Relaxed structures from a DFT study of ZrCl3 adsorbed on Si-terminated ZrSi2(021) (axes c < a < b)

They can include metastable forms and reference structures, such as a clean host or a free molecule. Learned potentials proposed many of the starting structures, and made any amorphous part.

A slab (Cl3Si36Zr19), relaxed in rev-vdW-DF2 with the first 30 atoms held:
58
Lattice="9.9472 0 0 -3.7619 9.2084 0 0 0 27.5" pbc="T T F"
Si 2.498 0.55 6
Si 4.559 3.619 6
Si 6.621 6.689 6
Si 7.399 1.712 6.352
Si -0.487 4.781 6.352
Si 1.575 7.851 6.352
Zr 9.669 0.187 7.045
Zr 1.783 3.256 7.045
Zr 3.845 6.326 7.045
Zr 4.782 1.242 7.301
Zr 6.844 4.311 7.301
Zr -1.041 7.381 7.301
Si -0.833 2.787 7.993
Si 1.229 5.856 7.993
Si 3.291 8.926 7.993
Si 2.007 0.879 8.345
Si 4.068 3.949 8.345
Si 6.13 7.018 8.345
Si 5.917 2.707 9.291
Si -1.969 5.777 9.291
Si 0.093 8.846 9.291
Si 8.756 0.8 9.642
Si 0.871 3.869 9.642
Si 2.932 6.939 9.642
Zr 3.141 2.345 10.335
Zr 5.202 5.414 10.335
Zr -2.683 8.484 10.335
Zr 6.14 0.33 10.591
Zr 8.202 3.4 10.591
Zr 0.316 6.469 10.591
Si 0.507 1.886 11.31
Si 2.57 4.956 11.31
Si 4.629 8.027 11.286
Si 5.425 3.042 11.642
Si -2.454 6.103 11.633
Si -0.403 9.174 11.642
Si 7.262 1.822 12.594
Si -0.605 4.861 12.575
Si 1.421 7.935 12.594
Si 2.243 2.948 13.018
Si 4.326 6.024 13.012
Si -3.579 9.065 13.012
Zr 4.575 1.381 13.603
Zr 6.659 4.456 13.595
Zr -1.245 7.498 13.595
Zr 3.721 8.636 13.886
Zr -0.386 2.493 14.005
Zr 1.67 5.554 14.004
Si 1.932 0.859 14.43
Si 4.059 4.026 14.43
Si 5.953 7.137 14.556
Si 6.975 1.97 14.918
Si -0.928 5.078 14.887
Si 1.176 8.145 14.918
Zr 2.33 2.889 16.128
Cl -0.078 2.447 16.712
Cl 1.828 5.285 16.712
Cl 3.842 1.875 17.614

A slab (Cl3Si36Zr19), relaxed in rev-vdW-DF2 with the first 30 atoms held:
58
Lattice="9.9472 0 0 -3.7619 9.2084 0 0 0 27.5" pbc="T T F"
Si 2.498 0.55 6
Si 4.559 3.619 6
Si 6.621 6.689 6
Si 7.399 1.712 6.352
Si -0.487 4.781 6.352
Si 1.575 7.851 6.352
Zr 9.669 0.187 7.045
Zr 1.783 3.256 7.045
Zr 3.845 6.326 7.045
Zr 4.782 1.242 7.301
Zr 6.844 4.311 7.301
Zr -1.041 7.381 7.301
Si -0.833 2.787 7.993
Si 1.229 5.856 7.993
Si 3.291 8.926 7.993
Si 2.007 0.879 8.345
Si 4.068 3.949 8.345
Si 6.13 7.018 8.345
Si 5.917 2.707 9.291
Si -1.969 5.777 9.291
Si 0.093 8.846 9.291
Si 8.756 0.8 9.642
Si 0.871 3.869 9.642
Si 2.932 6.939 9.642
Zr 3.141 2.345 10.335
Zr 5.202 5.414 10.335
Zr -2.683 8.484 10.335
Zr 6.14 0.33 10.591
Zr 8.202 3.4 10.591
Zr 0.316 6.469 10.591
Si 0.508 1.886 11.31
Si 2.57 4.956 11.31
Si 4.629 8.026 11.287
Si 5.426 3.042 11.641
Si -2.454 6.103 11.633
Si -0.402 9.174 11.641
Si 7.262 1.822 12.595
Si -0.605 4.861 12.575
Si 1.421 7.936 12.595
Si 2.244 2.947 13.019
Si 4.325 6.024 13.013
Si -3.579 9.066 13.012
Zr 4.574 1.382 13.603
Zr 6.658 4.455 13.595
Zr -1.245 7.499 13.594
Zr 3.721 8.637 13.886
Zr -0.386 2.493 14.005
Zr 1.669 5.553 14.005
Si 1.933 0.86 14.431
Si 4.058 4.024 14.43
Si 5.953 7.138 14.556
Si 6.976 1.969 14.92
Si -0.93 5.079 14.886
Si 1.177 8.144 14.92
Zr 2.331 2.889 16.131
Cl -0.076 2.448 16.715
Cl 1.83 5.283 16.716
Cl 3.843 1.877 17.619

A slab (Cl3Si36Zr19), relaxed in rev-vdW-DF2 with the first 30 atoms held:
58
Lattice="9.9472 0 0 -3.7619 9.2084 0 0 0 27.5" pbc="T T F"
Si 2.498 0.55 6
Si 4.559 3.619 6
Si 6.621 6.689 6
Si 7.399 1.712 6.352
Si -0.487 4.781 6.352
Si 1.575 7.851 6.352
Zr 9.669 0.187 7.045
Zr 1.783 3.256 7.045
Zr 3.845 6.326 7.045
Zr 4.782 1.242 7.301
Zr 6.844 4.311 7.301
Zr -1.041 7.381 7.301
Si -0.833 2.787 7.993
Si 1.229 5.856 7.993
Si 3.291 8.926 7.993
Si 2.007 0.879 8.345
Si 4.068 3.949 8.345
Si 6.13 7.018 8.345
Si 5.917 2.707 9.291
Si -1.969 5.777 9.291
Si 0.093 8.846 9.291
Si 8.756 0.8 9.642
Si 0.871 3.869 9.642
Si 2.932 6.939 9.642
Zr 3.141 2.345 10.335
Zr 5.202 5.414 10.335
Zr -2.683 8.484 10.335
Zr 6.14 0.33 10.591
Zr 8.202 3.4 10.591
Zr 0.316 6.469 10.591
Si 0.503 1.889 11.261
Si 2.574 4.956 11.304
Si 4.638 8.022 11.266
Si -0.406 9.174 11.644
Si 5.407 3.077 11.682
Si -2.491 6.105 11.686
Si 7.223 1.84 12.588
Si -0.649 4.896 12.604
Si 1.436 7.93 12.571
Si 2.224 2.917 12.972
Si 4.317 6.005 13.022
Si -3.548 9.12 12.957
Zr 4.571 1.358 13.6
Zr -1.219 7.528 13.643
Zr 6.623 4.457 13.792
Zr 3.731 8.632 13.822
Zr -0.403 2.483 13.873
Zr 1.684 5.551 13.975
Si 3.916 3.876 14.412
Si 1.835 0.999 14.53
Si 6.079 7.261 14.459
Si 7.033 1.911 14.927
Si -0.862 5.022 14.935
Si 1.22 8.146 14.905
Zr 4.356 6.006 16.063
Cl 6.305 4.624 16.607
Cl 1.971 5.434 16.649
Cl 4.411 7.456 17.944

A slab (Cl3Si36Zr19), relaxed in rev-vdW-DF2 with the first 30 atoms held:
58
Lattice="9.9472 0 0 -3.7619 9.2084 0 0 0 27.5" pbc="T T F"
Si 2.498 0.55 6
Si 4.559 3.619 6
Si 6.621 6.689 6
Si 7.399 1.712 6.352
Si -0.487 4.781 6.352
Si 1.575 7.851 6.352
Zr 9.669 0.187 7.045
Zr 1.783 3.256 7.045
Zr 3.845 6.326 7.045
Zr 4.782 1.242 7.301
Zr 6.844 4.311 7.301
Zr -1.041 7.381 7.301
Si -0.833 2.787 7.993
Si 1.229 5.856 7.993
Si 3.291 8.926 7.993
Si 2.007 0.879 8.345
Si 4.068 3.949 8.345
Si 6.13 7.018 8.345
Si 5.917 2.707 9.291
Si -1.969 5.777 9.291
Si 0.093 8.846 9.291
Si 8.756 0.8 9.642
Si 0.871 3.869 9.642
Si 2.932 6.939 9.642
Zr 3.141 2.345 10.335
Zr 5.202 5.414 10.335
Zr -2.683 8.484 10.335
Zr 6.14 0.33 10.591
Zr 8.202 3.4 10.591
Zr 0.316 6.469 10.591
Si 0.506 1.864 11.266
Si 2.565 4.96 11.287
Si 4.648 8.033 11.269
Si 5.404 3.051 11.638
Si -2.472 6.145 11.675
Si -0.438 9.171 11.667
Si 7.22 1.83 12.583
Si -0.635 4.901 12.616
Si 1.396 7.958 12.63
Si 2.206 2.967 12.92
Si 4.291 6.045 12.943
Si -3.538 9.055 13.078
Zr 4.533 1.42 13.594
Zr 6.584 4.466 13.605
Zr -1.268 7.538 13.748
Zr -0.395 2.461 13.829
Zr 3.746 8.64 13.833
Zr 1.694 5.552 13.963
Si 3.952 4.017 14.314
Si 1.878 1.125 14.502
Si 5.864 7.06 14.525
Si 7.01 1.966 14.924
Si -0.984 4.912 14.966
Si 1.24 8.249 14.979
Cl -1.819 8.014 16.482
Cl 2.352 5.478 16.622
Zr 0.085 6.459 16.753
Cl -0.398 5.816 18.978
